Relaxed point defects in Sr3MoO6 (R-3)

Each is one defect in a periodic cell, named by the atoms that it adds and removes. Nearby atoms may have rearranged, and its site needn't be the most stable one. Unless it was free, the lattice is the bulk crystal's, which may come from another functional.

N in place of one O atom (Mo6NO35Sr18, charge +3), loosely relaxed in r2SCAN:
60
Lattice="4.909 -8.5026 0 -4.909 -8.5026 0 0 0 -11.4488" pbc="T T T"
O -1.007 -12.611 -10.63
O 1.611 -11.588 -10.617
O -0.569 -9.847 -10.648
O 3.351 -8.28 -10.37
O -3.932 -7.259 -10.407
O 0.595 -1.459 -10.388
Sr 0.935 -7.959 -9.926
Sr -2.443 -5.328 -9.919
Sr 1.53 -3.72 -9.916
Mo 0.004 -11.339 -9.591
Sr -0.911 -14.689 -9.27
Sr -2.412 -8.845 -9.279
Sr 3.372 -10.467 -9.243
O -0.941 -6.903 -8.682
O -0.58 -4.208 -8.689
O 1.589 -5.887 -8.635
O 0.563 -12.881 -8.51
O -1.582 -11.066 -8.511
O 1.038 -10.093 -8.5
Mo -0.001 -5.658 -7.599
N -4.674 -8.108 -7.194
O 4.168 -9.233 -7.026
O -3.425 -8.684 -6.943
O 0.606 -7.077 -6.388
O -1.575 -5.478 -6.441
O 0.898 -4.371 -6.418
Sr -2.415 -11.027 -6.26
Sr 0.95 -13.486 -6.248
Sr 1.391 -9.387 -6.245
Mo 4.835 -8.515 -5.263
Sr -1.457 -7.57 -5.193
Sr 2.243 -5.833 -5.07
Sr -0.983 -3.551 -5.109
O -0.958 -12.584 -5.041
O 1.548 -11.498 -5.039
O -0.644 -9.879 -5.023
O -4.001 -7.137 -4.674
O 3.199 -8.207 -4.631
O 0.56 -1.547 -4.582
Mo -0.032 -11.326 -3.847
O -1.012 -6.922 -2.92
O -0.626 -4.172 -2.871
O 0.577 -12.778 -2.778
O -1.577 -11.135 -2.769
O 0.928 -10.096 -2.765
O 1.583 -5.886 -2.839
Sr 2.346 -8.136 -2.18
Sr -3.356 -6.491 -2.232
Sr 0.925 -2.391 -2.181
Mo -0.04 -5.675 -1.761
Sr -1.517 -13.271 -1.471
Sr 2.401 -11.663 -1.477
Sr -0.959 -9.06 -1.5
O -0.604 -15.542 -1.165
O 3.917 -9.735 -1.159
O -3.379 -8.724 -1.197
O 0.533 -7.192 -0.753
O -1.642 -5.431 -0.766
O 0.974 -4.425 -0.731
Mo 4.905 -8.502 -0.053

N in place of one O atom (Mo6NO35Sr18, atomic moments summing to 0.6 μB), loosely relaxed in r2SCAN:
60
Lattice="4.909 -8.5026 0 -4.909 -8.5026 0 0 0 -11.4488" pbc="T T T"
O -0.988 -12.572 -10.643
O 1.623 -11.537 -10.583
O -0.611 -9.819 -10.598
O 3.354 -8.295 -10.342
O -3.94 -7.27 -10.341
O 0.578 -1.454 -10.316
Sr 0.929 -7.961 -9.975
Sr -2.451 -5.315 -9.961
Sr 1.521 -3.707 -9.977
Mo 0.006 -11.32 -9.536
Sr -0.95 -14.661 -9.237
Sr -2.462 -8.841 -9.119
Sr 3.402 -10.421 -9.034
O -0.965 -6.903 -8.765
O 1.545 -5.881 -8.778
O -0.587 -4.212 -8.763
O 0.596 -12.842 -8.478
O -1.605 -11.111 -8.479
O 0.989 -10.045 -8.465
Mo 0 -5.668 -7.639
N -0.627 -15.624 -6.897
O -3.326 -8.674 -6.813
O 3.917 -9.926 -6.69
O 0.597 -7.115 -6.504
O -1.557 -5.463 -6.514
O 0.966 -4.432 -6.519
Sr -2.448 -10.977 -6.168
Sr 1.536 -9.402 -6.166
Sr 0.916 -13.648 -6.145
Mo 0.01 -0.062 -5.688
Sr -1.518 -7.612 -5.273
Sr 2.412 -5.954 -5.264
Sr -0.914 -3.425 -5.246
O -0.971 -12.562 -4.936
O 1.549 -11.571 -4.945
O -0.578 -9.882 -4.941
O 3.288 -8.211 -4.72
O -3.894 -7.287 -4.611
O 0.671 -1.597 -4.629
Mo 0.007 -11.332 -3.808
O -0.978 -6.957 -2.959
O 1.605 -5.871 -2.972
O -0.626 -4.183 -2.93
O 0.594 -12.79 -2.683
O -1.532 -11.113 -2.674
O 0.984 -10.1 -2.691
Sr 2.467 -8.144 -2.358
Sr -3.373 -6.56 -2.333
Sr 0.939 -2.315 -2.335
Mo -0.002 -5.676 -1.88
Sr -1.524 -13.282 -1.483
Sr -0.913 -9.042 -1.46
Sr 2.447 -11.689 -1.445
O -0.587 -15.547 -1.125
O 3.948 -9.736 -1.15
O -3.356 -8.736 -1.128
O 0.639 -7.181 -0.84
O -1.598 -5.469 -0.812
O 0.998 -4.403 -0.82
Mo 0 -0.015 -0.009

N in place of one O atom (Mo6NO35Sr18, charge +2, atomic moments summing to 0.7 μB), loosely relaxed in r2SCAN:
60
Lattice="4.909 -8.5026 0 -4.909 -8.5026 0 0 0 -11.4488" pbc="T T T"
O -0.548 -9.846 -10.68
O -0.974 -12.615 -10.616
O 1.645 -11.554 -10.594
O -3.918 -7.24 -10.445
O 0.589 -1.45 -10.367
O 3.376 -8.277 -10.333
Sr 0.961 -7.952 -9.97
Sr -2.424 -5.305 -9.945
Sr 1.548 -3.715 -9.937
Mo 0.032 -11.318 -9.579
Sr -2.385 -8.825 -9.332
Sr -0.855 -14.689 -9.232
Sr 3.411 -10.435 -9.104
O -0.916 -6.892 -8.731
O 1.622 -5.893 -8.667
O -0.553 -4.21 -8.727
O 0.594 -12.836 -8.487
O -1.587 -11.039 -8.532
O 1.012 -10.05 -8.494
Mo 0.024 -5.661 -7.622
N -4.351 -7.746 -7.205
O -3.301 -8.569 -6.984
O 3.901 -9.694 -6.706
O -1.546 -5.454 -6.48
O 0.944 -4.372 -6.47
O 0.606 -7.074 -6.416
Sr -2.401 -10.992 -6.264
Sr 0.961 -13.534 -6.216
Sr 1.424 -9.392 -6.2
Mo 4.789 -8.612 -5.454
Sr -1.48 -7.563 -5.219
Sr -0.956 -3.444 -5.226
Sr 2.261 -5.838 -5.086
O -0.969 -12.569 -5.043
O 1.536 -11.532 -4.99
O -0.643 -9.874 -4.978
O -4.032 -7.191 -4.757
O 3.219 -8.162 -4.652
O 0.665 -1.529 -4.603
Mo -0.03 -11.338 -3.838
O -1.013 -6.928 -2.95
O 1.587 -5.866 -2.863
O -0.626 -4.174 -2.935
O 0.559 -12.792 -2.744
O -1.573 -11.148 -2.736
O 0.938 -10.103 -2.748
Sr -3.398 -6.541 -2.328
Sr 0.919 -2.366 -2.251
Sr 2.369 -8.13 -2.249
Mo -0.053 -5.656 -1.811
Sr 2.41 -11.669 -1.478
Sr -0.95 -9.044 -1.521
Sr -1.531 -13.276 -1.447
O -0.616 -15.551 -1.164
O 3.918 -9.726 -1.167
O -3.372 -8.738 -1.182
O 0.544 -7.174 -0.792
O -1.662 -5.435 -0.817
O 0.945 -4.403 -0.758
Mo 4.901 -8.508 -0.05

N in place of one O atom (Mo16NO95Sr48, charge -1), loosely relaxed in r2SCAN:
160
Lattice="9.818 5.6684 7.6325 -9.818 5.6684 7.6325 0 -11.3368 7.6325" pbc="T T T"
Mo 4.906 2.827 3.825
O -1.004 -1.336 4.65
O 1.652 -0.224 4.644
N -0.632 1.47 4.587
O 0.981 -4.453 4.912
O -4.324 1.383 4.929
O 3.359 3.056 4.943
Sr 2.418 -2.462 5.341
Sr -3.352 -0.883 5.292
Sr 0.922 3.389 5.276
Mo -0.056 0.136 5.579
Sr -0.882 -3.321 6.177
Sr 3.336 0.86 6.158
Sr -2.47 2.481 6.185
O -3.357 -3.051 6.521
O 4.346 -1.384 6.535
O -0.967 4.44 6.519
O 0.7 -1.643 6.822
O -1.628 0.217 6.797
O 1.002 1.331 6.768
Mo -4.902 -2.831 7.633
Mo 4.919 -2.839 7.647
Mo -0.002 5.671 7.639
O -0.993 -6.932 8.448
O 1.611 -5.88 8.466
O -0.629 -4.179 8.501
O -5.89 1.548 8.467
O 3.927 1.549 8.475
O -3.3 2.627 8.487
O 6.513 2.619 8.473
O -5.519 4.332 8.474
O 4.29 4.335 8.471
O 0.977 -10.107 8.731
O -9.228 4.209 8.747
O 8.264 5.874 8.734
O -4.322 -4.285 8.772
O 3.391 -2.624 8.792
O -3.943 -1.599 8.77
O 5.896 -1.605 8.779
O 0.586 4.22 8.767
O -1.553 5.892 8.77
Sr 2.465 -8.154 9.103
Sr -3.383 -6.54 9.093
Sr 0.94 -2.269 9.054
Sr -2.425 0.345 9.078
Sr 7.372 0.346 9.1
Sr -8.281 1.942 9.102
Sr 1.511 1.931 9.061
Sr -3.985 6.204 9.104
Sr 5.831 6.198 9.106
Mo 0.005 -5.656 9.539
Mo 4.907 2.831 9.539
Mo -4.913 2.833 9.553
Sr -0.934 -9.005 9.881
Sr 3.388 -4.784 9.983
Sr -2.45 -3.185 9.986
Sr -5.832 -0.536 9.983
Sr 3.994 -0.537 9.982
Sr -1.529 3.719 9.985
Sr 8.298 3.724 10.002
Sr -7.377 5.321 10
Sr 2.451 5.317 9.981
O -3.37 -8.712 10.296
O 4.326 -7.051 10.323
O -0.96 -1.233 10.344
O -8.262 -0.228 10.299
O 1.561 -0.206 10.343
O 9.236 1.446 10.301
O -0.582 1.459 10.335
O -5.871 7.266 10.321
O 3.938 7.267 10.314
O 0.617 -7.176 10.582
O -1.607 -5.467 10.618
O 0.996 -4.402 10.616
O -4.29 1.334 10.61
O 5.529 1.337 10.613
O -6.507 3.043 10.604
O 3.3 3.047 10.602
O -3.92 4.121 10.618
O 5.888 4.116 10.607
Mo -9.814 0.003 11.443
Mo 0.007 0.001 11.454
O -5.895 -4.117 12.292
O 3.922 -4.116 12.294
O -3.301 -3.052 12.293
O 6.515 -3.054 12.292
O -5.518 -1.338 12.292
O 4.301 -1.333 12.293
O -0.988 4.387 12.292
O 1.608 5.452 12.288
O -0.616 7.164 12.29
O -3.947 -7.266 12.569
O 5.876 -7.268 12.581
O -9.224 -1.463 12.567
O 0.592 -1.45 12.594
O -1.547 0.222 12.593
O 8.274 0.218 12.559
O 0.967 1.238 12.597
O -4.327 7.045 12.579
O 3.358 8.719 12.573
Sr -2.447 -5.323 12.918
Sr 7.368 -5.324 12.919
Sr -8.29 -3.721 12.916
Sr 1.527 -3.714 12.913
Sr -3.98 0.545 12.918
Sr 5.848 0.55 12.921
Sr 2.467 3.18 12.912
Sr -3.385 4.778 12.927
Sr 0.93 9.032 12.905
Mo -4.906 -2.835 13.36
Mo 4.912 -2.833 13.358
Mo 0.003 5.667 13.358
Sr -5.834 -6.211 13.8
Sr 3.988 -6.208 13.8
Sr -1.523 -1.946 13.801
Sr 8.297 -1.939 13.781
Sr -7.367 -0.343 13.792
Sr 2.457 -0.346 13.801
Sr -0.92 2.296 13.805
Sr 3.388 6.553 13.793
Sr -2.463 8.154 13.8
O -8.267 -5.895 14.115
O 1.554 -5.875 14.146
O -0.586 -4.211 14.141
O 9.23 -4.214 14.132
O 3.948 1.597 14.139
O -3.342 2.611 14.145
O 4.324 4.29 14.143
O -0.958 10.094 14.117
O -5.86 1.592 14.164
O -4.294 -4.335 14.427
O 5.526 -4.332 14.428
O -6.512 -2.617 14.424
O 3.307 -2.619 14.425
O -3.918 -1.554 14.428
O 5.902 -1.551 14.422
O 0.622 4.172 14.422
O -1.6 5.886 14.424
O 0.994 6.95 14.422
Mo 0.005 11.325 15.255
O -0.986 -1.287 16.108
O 1.609 -0.217 16.108
O -0.611 1.49 16.108
O 0.962 -4.429 16.403
O -4.3 1.37 16.408
O 3.359 3.052 16.397
Sr 2.46 -2.488 16.73
Sr -3.379 -0.892 16.739
Sr 0.93 3.37 16.73
Mo 0.004 -0.004 17.175
Sr -0.927 -3.372 17.619
Sr 3.383 0.889 17.616
Sr -2.448 2.482 17.619
O 4.317 -1.377 17.948
O -0.959 4.424 17.941
O -3.355 -3.056 17.96
O 0.622 -1.504 18.237
O -1.598 0.207 18.246
O 0.99 1.277 18.243
Mo 4.912 -2.834 19.073

N in place of one O atom (Mo16NO95Sr48, charge +1), loosely relaxed in r2SCAN:
160
Lattice="9.818 5.6684 7.6325 -9.818 5.6684 7.6325 0 -11.3368 7.6325" pbc="T T T"
N 0.424 0.8 4.247
O 1.62 -0.021 4.495
O -1.089 -1.404 4.834
O 0.98 -4.438 4.94
O -4.323 1.416 4.988
O 3.36 3.042 4.96
Sr 2.485 -2.503 5.241
Sr -3.467 -0.908 5.291
Sr 0.966 3.35 5.307
Mo -0.091 -0.069 5.847
Sr -0.924 -3.47 6.197
Sr 3.419 0.911 6.225
Sr -2.7 2.69 6.332
O -3.364 -3.065 6.524
O 4.294 -1.377 6.488
O -0.961 4.408 6.458
O -1.681 0.465 6.63
O 0.709 -1.527 6.76
O 0.946 1.222 6.856
Mo 4.899 -2.829 7.631
Mo -0.001 5.653 7.621
O -5.481 4.321 8.435
O -0.972 -6.97 8.475
O 1.605 -5.898 8.501
O -0.605 -4.175 8.499
O -5.883 1.568 8.486
O 3.929 1.564 8.494
O 6.535 2.641 8.504
O 4.299 4.334 8.479
O 0.977 -10.079 8.644
O -3.272 2.636 8.575
O -3.937 -1.585 8.745
O 5.866 -1.588 8.742
O -9.253 4.213 8.744
O -1.556 5.862 8.738
O -4.32 -4.295 8.772
O 3.361 -2.616 8.771
O 0.579 4.204 8.752
O 8.275 5.878 8.758
Sr 2.471 -8.149 9.111
Sr -3.368 -6.572 9.106
Sr 0.939 -2.312 9.121
Sr -2.473 0.37 9.127
Sr 7.373 0.363 9.114
Sr -8.31 1.943 9.084
Sr 1.534 1.953 9.141
Sr -3.974 6.213 9.09
Sr 5.85 6.207 9.084
Mo 0.003 -5.675 9.562
Mo -4.929 2.848 9.588
Mo 4.925 2.849 9.556
Sr -7.347 5.349 9.816
Sr -0.86 -9.054 9.898
Sr 3.395 -4.784 9.993
Sr -2.465 -3.171 9.979
Sr -5.836 -0.552 9.987
Sr 3.99 -0.533 9.991
Sr -1.514 3.735 10.023
Sr 2.452 5.316 9.98
Sr 8.315 3.743 10.057
O 4.326 -7.049 10.339
O -0.966 -1.224 10.276
O -8.264 -0.219 10.308
O 1.553 -0.225 10.323
O -0.597 1.454 10.317
O 9.238 1.461 10.333
O -5.862 7.269 10.313
O 3.964 7.258 10.316
O -3.304 -8.75 10.377
O 0.588 -7.187 10.646
O -1.61 -5.453 10.597
O 0.995 -4.402 10.624
O -4.324 1.344 10.636
O 5.53 1.35 10.62
O -6.55 3.101 10.584
O 3.32 3.065 10.627
O -3.954 4.133 10.637
O 5.905 4.145 10.618
Mo -0.008 -0.007 11.442
Mo -4.902 8.494 11.453
O -5.904 -4.107 12.284
O 3.921 -4.121 12.293
O -3.307 -3.036 12.285
O 6.504 -3.042 12.271
O -5.532 -1.329 12.299
O 4.288 -1.332 12.294
O -0.999 4.376 12.312
O 1.598 5.454 12.289
O -0.627 7.15 12.285
O -3.982 -7.205 12.546
O 5.876 -7.276 12.58
O -9.224 -1.455 12.574
O 0.572 -1.467 12.556
O -1.561 0.206 12.562
O 8.265 0.199 12.564
O 0.955 1.229 12.564
O -4.326 7.048 12.595
O 3.357 8.716 12.562
Sr -2.443 -5.293 12.889
Sr 7.35 -5.32 12.879
Sr -8.298 -3.722 12.923
Sr 1.531 -3.73 12.926
Sr -3.993 0.529 12.941
Sr 5.828 0.533 12.921
Sr 2.446 3.18 12.923
Sr -3.384 4.792 12.939
Sr 0.92 9.024 12.89
Mo -4.912 -2.831 13.357
Mo 4.909 -2.832 13.353
Mo -0.006 5.665 13.365
Sr -5.852 -6.18 13.769
Sr 3.994 -6.206 13.798
Sr -1.529 -1.951 13.802
Sr 8.285 -1.96 13.784
Sr -7.37 -0.354 13.812
Sr 2.439 -0.354 13.789
Sr -0.93 2.288 13.798
Sr 3.363 6.553 13.808
Sr -2.458 8.154 13.812
O -8.277 -5.917 14.113
O 1.553 -5.913 14.127
O -0.587 -4.23 14.133
O 9.199 -4.234 14.102
O -5.897 1.616 14.121
O 3.935 1.593 14.147
O -3.369 2.62 14.136
O -0.975 10.098 14.093
O 4.29 4.279 14.159
O -4.288 -4.333 14.415
O 5.533 -4.326 14.418
O -6.51 -2.622 14.431
O 3.3 -2.621 14.417
O -3.921 -1.554 14.428
O 5.902 -1.556 14.425
O 0.615 4.169 14.428
O -1.602 5.889 14.438
O 0.984 6.955 14.422
Mo 4.899 2.815 15.277
O -0.992 -1.294 16.104
O 1.604 -0.221 16.098
O -0.611 1.491 16.097
O 0.965 -4.451 16.371
O -4.329 1.379 16.37
O 3.365 3.035 16.421
Sr 2.454 -2.493 16.715
Sr -3.383 -0.893 16.734
Sr 0.929 3.358 16.73
Mo -0.001 -0.007 17.167
Sr -0.922 -3.384 17.605
Sr 3.379 0.866 17.618
Sr -2.458 2.488 17.594
O 4.334 -1.412 17.915
O -0.956 4.434 17.942
O -3.351 -3.061 17.964
O 0.617 -1.512 18.226
O -1.611 0.215 18.222
O 0.985 1.267 18.242
Mo 4.901 -2.841 19.068
Mo 0.01 5.658 19.072
Mo -0.025 -0.02 22.851

W in place of one Mo atom (Mo5O36Sr18W, charge +2), loosely relaxed in r2SCAN:
60
Lattice="4.909 -8.5026 0 -4.909 -8.5026 0 0 0 -11.4488" pbc="T T T"
O -1.001 -12.577 -10.654
O 1.607 -11.551 -10.602
O -0.62 -9.815 -10.575
O 3.338 -8.285 -10.417
O -3.929 -7.277 -10.36
O 0.591 -1.448 -10.323
Sr 1.517 -3.707 -9.96
Sr 0.913 -7.959 -9.934
Sr -2.452 -5.316 -9.926
Mo -0.021 -11.329 -9.561
Sr -0.955 -14.692 -9.276
Sr 3.346 -10.42 -9.222
Sr -2.477 -8.838 -9.083
O -0.967 -6.885 -8.717
O 1.54 -5.861 -8.716
O -0.598 -4.164 -8.665
O 0.555 -12.876 -8.516
O -1.607 -11.113 -8.477
O 1.021 -10.092 -8.466
Mo -0.001 -5.658 -7.614
O 3.908 -8.613 -7.218
O -0.709 -15.667 -6.928
O -3.325 -8.75 -6.682
O 0.597 -7.119 -6.466
O -1.585 -5.504 -6.466
O 0.925 -4.443 -6.411
Sr 0.926 -13.56 -6.261
Sr -2.389 -11.073 -6.188
Sr 1.475 -9.392 -6.198
W -4.767 -8.51 -5.489
Sr -1.435 -7.611 -5.22
Sr 2.392 -6.006 -5.211
Sr -0.971 -3.63 -5.083
O -0.931 -12.629 -4.981
O 1.569 -11.559 -5.032
O -0.582 -9.909 -4.986
O 3.352 -8.358 -4.691
O 0.51 -1.618 -4.702
O -3.929 -7.174 -4.588
Mo 0.021 -11.358 -3.835
O -0.981 -6.957 -2.925
O 1.603 -5.917 -2.937
O -0.621 -4.193 -2.858
O -1.539 -11.144 -2.751
O 0.624 -12.796 -2.732
O 0.98 -10.128 -2.736
Sr 2.462 -8.184 -2.306
Sr 0.943 -2.379 -2.27
Sr -3.313 -6.521 -2.228
Mo 0.023 -5.718 -1.805
Sr -1.499 -13.305 -1.501
Sr -0.913 -9.09 -1.46
Sr 2.447 -11.691 -1.442
O -0.558 -15.562 -1.163
O -3.349 -8.756 -1.171
O 3.965 -9.772 -1.143
O 0.63 -7.22 -0.804
O -1.565 -5.477 -0.751
O 1.038 -4.435 -0.793
Mo -4.887 -8.516 -0.037

W in place of one Mo atom (Mo15O96Sr48W), relaxed in r2SCAN:
160
Lattice="9.818 5.6684 7.6325 -9.818 5.6684 7.6325 0 -11.3368 7.6325" pbc="T T T"
Mo -0.001 0 0
Mo -0.001 -5.669 3.816
Mo -4.91 2.835 3.816
Mo 4.908 2.834 3.817
O -0.991 -1.281 4.654
O 1.606 -0.217 4.655
O -0.615 1.498 4.656
O 0.963 -4.433 4.944
O -4.323 1.382 4.945
O 3.356 3.054 4.944
Sr 2.46 -2.492 5.285
Sr -3.386 -0.887 5.281
Sr 0.923 3.375 5.284
W -0.001 -0.001 5.726
Sr -0.928 -3.376 6.166
Sr 3.384 0.891 6.169
Sr -2.458 2.49 6.164
O -3.359 -3.051 6.504
O 4.321 -1.38 6.505
O -0.965 4.434 6.506
O 0.614 -1.502 6.794
O -1.607 0.215 6.795
O 0.99 1.281 6.794
Mo -4.91 -2.834 7.634
Mo 4.909 -2.834 7.633
Mo -0.001 5.669 7.634
O -0.989 -6.95 8.473
O 1.604 -5.884 8.472
O -0.616 -4.17 8.473
O -5.897 1.553 8.473
O 3.921 1.552 8.475
O -3.305 2.618 8.474
O 6.514 2.617 8.473
O -5.525 4.332 8.474
O 4.293 4.332 8.474
O 0.964 -10.101 8.759
O -4.323 -4.288 8.761
O 3.356 -2.616 8.761
O -3.946 -1.598 8.76
O 5.873 -1.598 8.76
O -9.232 4.215 8.76
O 0.587 4.215 8.762
O -1.553 5.887 8.762
O 8.265 5.887 8.76
Sr 2.458 -8.158 9.102
Sr -3.383 -6.555 9.1
Sr 0.924 -2.294 9.101
Sr -2.45 0.345 9.102
Sr 7.367 0.344 9.103
Sr -8.291 1.948 9.1
Sr 1.526 1.947 9.097
Sr -3.985 6.208 9.102
Sr 5.833 6.208 9.101
Mo 0 -5.668 9.541
Mo -4.909 2.834 9.541
Mo 4.909 2.834 9.541
Sr -0.925 -9.042 9.983
Sr 3.382 -4.781 9.982
Sr -2.459 -3.179 9.979
Sr -5.835 -0.539 9.981
Sr 3.984 -0.539 9.981
Sr -1.527 3.721 9.982
Sr 8.29 3.722 9.983
Sr -7.369 5.324 9.98
Sr 2.45 5.324 9.979
O -3.358 -8.72 10.321
O 4.321 -7.048 10.321
O -0.965 -1.236 10.323
O -8.266 -0.218 10.321
O 1.552 -0.218 10.322
O -0.587 1.454 10.322
O 9.23 1.454 10.321
O -5.874 7.267 10.322
O 3.944 7.267 10.322
O 0.616 -7.166 10.608
O -1.605 -5.452 10.609
O 0.988 -4.387 10.608
O -4.294 1.336 10.609
O 5.525 1.337 10.609
O -6.514 3.051 10.609
O 3.304 3.051 10.609
O -3.921 4.116 10.609
O 5.897 4.116 10.609
Mo 0 0 11.449
O -5.898 -4.116 12.29
O 3.921 -4.116 12.29
O -3.305 -3.05 12.289
O 6.513 -3.051 12.289
O -5.525 -1.337 12.29
O 4.293 -1.337 12.29
O -0.988 4.386 12.29
O 1.605 5.452 12.29
O -0.616 7.166 12.29
O -3.946 -7.266 12.576
O 5.873 -7.267 12.576
O -9.232 -1.454 12.577
O 0.587 -1.454 12.578
O -1.553 0.218 12.577
O 8.265 0.217 12.576
O 0.964 1.236 12.576
O -4.322 7.049 12.577
O 3.356 8.721 12.577
Sr -2.45 -5.323 12.918
Sr 7.367 -5.324 12.919
Sr -8.292 -3.721 12.916
Sr 1.527 -3.72 12.916
Sr -3.984 0.538 12.918
Sr 5.833 0.539 12.917
Sr 2.458 3.179 12.919
Sr -3.382 4.781 12.916
Sr 0.924 9.042 12.917
Mo -4.909 -2.835 13.357
Mo 4.909 -2.835 13.357
Mo 0 5.668 13.357
Sr -5.835 -6.207 13.797
Sr 3.985 -6.207 13.798
Sr -1.527 -1.947 13.799
Sr 8.29 -1.948 13.798
Sr -7.368 -0.346 13.795
Sr 2.45 -0.345 13.796
Sr -0.925 2.295 13.797
Sr 3.38 6.556 13.799
Sr -2.459 8.157 13.795
O -8.266 -5.886 14.137
O 1.552 -5.885 14.138
O -0.587 -4.214 14.138
O 9.23 -4.215 14.137
O -5.873 1.598 14.139
O 3.944 1.599 14.139
O -3.357 2.616 14.138
O 4.32 4.288 14.137
O -0.965 10.101 14.139
O -4.294 -4.332 14.425
O 5.525 -4.332 14.425
O -6.514 -2.618 14.425
O 3.304 -2.618 14.425
O -3.921 -1.553 14.425
O 5.897 -1.553 14.425
O 0.615 4.17 14.425
O -1.605 5.884 14.425
O 0.988 6.95 14.425
O -0.989 -1.282 16.106
O 1.604 -0.216 16.105
O -0.616 1.498 16.106
O 0.963 -4.432 16.393
O -4.322 1.381 16.394
O 3.356 3.052 16.394
Sr 2.458 -2.49 16.735
Sr -3.383 -0.887 16.732
Sr 0.925 3.373 16.733
Mo 0 0 17.174
Sr -0.926 -3.373 17.614
Sr 3.382 0.886 17.615
Sr -2.459 2.489 17.612
O -3.357 -3.052 17.954
O 4.321 -1.38 17.953
O -0.965 4.432 17.954
O 0.615 -1.498 18.241
O -1.605 0.216 18.241
O 0.988 1.281 18.241

Na in place of one Sr atom (Mo6NaO36Sr17, charge +1), loosely relaxed in r2SCAN:
60
Lattice="4.909 -8.5026 0 -4.909 -8.5026 0 0 0 -11.4488" pbc="T T T"
Mo -4.855 -8.471 -11.431
O -0.904 -12.476 -10.716
O 1.723 -11.506 -10.61
O -0.51 -9.747 -10.565
O 0.693 -1.501 -10.384
O 3.459 -8.293 -10.333
O -3.857 -7.289 -10.348
Sr -2.429 -5.324 -10.006
Sr 1.076 -7.936 -9.888
Sr 1.676 -3.768 -9.888
Mo 0.093 -11.318 -9.583
Na -0.754 -14.603 -9.483
Sr 3.49 -10.451 -9.113
Sr -2.39 -8.852 -9.129
O -0.491 -4.274 -8.755
O -0.896 -6.872 -8.745
O 0.664 -12.83 -8.581
O -1.514 -11.084 -8.475
O 1.112 -10.046 -8.474
O 1.729 -5.901 -8.49
O 2.887 -6.271 -7.637
Mo -0.151 -5.654 -7.491
O 3.981 -9.826 -6.694
O -3.399 -8.807 -6.745
O -1.694 -5.463 -6.459
O 0.462 -7.106 -6.424
O 0.821 -4.421 -6.392
Sr 0.745 -13.553 -6.325
Sr -2.384 -11.114 -6.245
Sr 1.505 -9.38 -6.198
Mo 0.082 -0.301 -5.502
Sr -1.573 -7.668 -5.213
Sr 2.334 -5.981 -5.215
O 1.495 -11.595 -5.057
Sr -1.026 -3.487 -5.09
O -0.626 -9.917 -4.991
O -1.002 -12.611 -4.924
O -4.083 -7.181 -4.863
O 3.343 -8.239 -4.766
O 0.66 -1.605 -4.433
Mo -0.007 -11.343 -3.817
O -0.966 -6.967 -2.964
O 1.607 -5.903 -2.908
O -0.558 -4.164 -2.862
O 1.005 -10.102 -2.774
O 0.626 -12.785 -2.725
O -1.513 -11.128 -2.681
Sr -3.364 -6.564 -2.385
Sr 2.496 -8.164 -2.322
Sr 0.981 -2.395 -2.065
Mo 0.019 -5.72 -1.818
Sr -1.485 -13.317 -1.48
Sr 2.466 -11.671 -1.453
Sr -0.891 -9.058 -1.425
O -0.535 -15.544 -1.158
O -3.312 -8.702 -1.181
O 3.97 -9.726 -1.139
O 0.64 -7.216 -0.796
O -1.622 -5.494 -0.843
O 1.024 -4.498 -0.706

Na in place of one Sr atom (Mo6NaO36Sr17, charge +3), loosely relaxed in r2SCAN:
60
Lattice="4.909 -8.5026 0 -4.909 -8.5026 0 0 0 -11.4488" pbc="T T T"
Mo 4.846 -8.522 -11.442
O -0.635 -9.649 -10.725
O -0.927 -12.516 -10.598
O 1.556 -11.643 -10.456
O -3.954 -7.283 -10.432
O 3.337 -8.353 -10.335
O 0.577 -1.477 -10.338
Sr 0.965 -7.823 -10.015
Sr -2.5 -5.394 -9.93
Sr 1.528 -3.743 -9.92
Mo -0.115 -11.059 -9.767
Na -1.079 -14.704 -9.677
Sr 3.409 -10.465 -9.051
Sr -2.588 -8.761 -9.053
O -0.622 -4.241 -8.759
O -0.959 -6.926 -8.724
O 1.559 -5.865 -8.726
O -1.544 -11.05 -8.541
O 0.95 -10.124 -8.493
O 0.336 -13.902 -8.155
Mo 0.015 -5.664 -7.637
O -0.535 -14.708 -7.491
O 4.003 -9.784 -6.708
O -3.367 -8.726 -6.712
O 0.615 -7.094 -6.486
O -1.549 -5.457 -6.481
O 0.951 -4.382 -6.523
Sr -2.331 -11.048 -6.223
Sr 1.53 -9.371 -6.189
Sr 1.014 -13.639 -5.839
Mo 0.126 -0.284 -5.483
Sr -1.467 -7.603 -5.284
Sr 2.43 -5.915 -5.308
Sr -0.914 -3.5 -5.179
O -0.944 -12.536 -4.91
O 1.59 -11.467 -4.921
O -0.574 -9.858 -4.922
O 3.379 -8.152 -4.828
O -3.959 -7.3 -4.639
O 0.675 -1.655 -4.489
Mo 0.018 -11.287 -3.775
O -1.01 -6.874 -3
O 1.593 -5.827 -2.996
O -0.618 -4.135 -2.852
O 0.641 -12.798 -2.733
O -1.506 -11.114 -2.648
O 0.981 -10.097 -2.633
Sr 2.483 -8.144 -2.441
Sr -3.394 -6.559 -2.277
Sr 0.971 -2.4 -2.148
Mo 0.015 -5.676 -1.866
Sr -0.961 -8.948 -1.607
Sr -1.488 -13.303 -1.487
Sr 2.433 -11.689 -1.384
O 3.932 -9.737 -1.187
O -0.636 -15.566 -1.131
O -3.388 -8.746 -1.145
O 0.646 -7.211 -0.91
O -1.578 -5.49 -0.775
O 1.043 -4.479 -0.754
